Relaxed crystal structures

Sr2HoTaO6 (Fm-3m), relaxed in r2SCAN:
{"group": "Fm-3m", "cell": {"a": 8.323}, "sites": [["Sr", "8c", 0.25, 0.25, 0.25], ["Ho", "4a", 0, 0, 0], ["Ta", "4b", 0.5, 0.5, 0.5], ["O", "24e", 0.2625, 0, 0]]}

Ba2NdTaO6 (Fm-3m), relaxed in r2SCAN:
{"group": "Fm-3m", "cell": {"a": 8.63}, "sites": [["Ba", "8c", 0.25, 0.25, 0.25], ["Nd", "4a", 0, 0, 0], ["Ta", "4b", 0.5, 0.5, 0.5], ["O", "24e", 0.2693, 0, 0]]}

Ra2NdTaO6 (Fm-3m), relaxed in r2SCAN:
{"group": "Fm-3m", "cell": {"a": 8.698}, "sites": [["Ra", "8c", 0.25, 0.25, 0.25], ["Nd", "4a", 0, 0, 0], ["Ta", "4b", 0.5, 0.5, 0.5], ["O", "24e", 0.27, 0, 0]]}

Ra2HoNbO6 (Fm-3m), relaxed in r2SCAN:
{"group": "Fm-3m", "cell": {"a": 8.519}, "sites": [["Ra", "8c", 0.25, 0.25, 0.25], ["Ho", "4a", 0, 0, 0], ["Nb", "4b", 0.5, 0.5, 0.5], ["O", "24e", 0.2642, 0, 0]]}

Sr2HoNbO6 (Fm-3m), relaxed in r2SCAN:
{"group": "Fm-3m", "cell": {"a": 8.323}, "sites": [["Sr", "8c", 0.25, 0.25, 0.25], ["Ho", "4a", 0, 0, 0], ["Nb", "4b", 0.5, 0.5, 0.5], ["O", "24e", 0.2624, 0, 0]]}

Ba2HoTaO6 (Fm-3m), relaxed in r2SCAN:
{"group": "Fm-3m", "cell": {"a": 8.437}, "sites": [["Ba", "8c", 0.25, 0.25, 0.25], ["Ho", "4a", 0, 0, 0], ["Ta", "4b", 0.5, 0.5, 0.5], ["O", "24e", 0.2636, 0, 0]]}

Ra2HoTaO6 (Fm-3m), relaxed in r2SCAN:
{"group": "Fm-3m", "cell": {"a": 8.516}, "sites": [["Ra", "8c", 0.25, 0.25, 0.25], ["Ho", "4a", 0, 0, 0], ["Ta", "4b", 0.5, 0.5, 0.5], ["O", "24e", 0.2644, 0, 0]]}
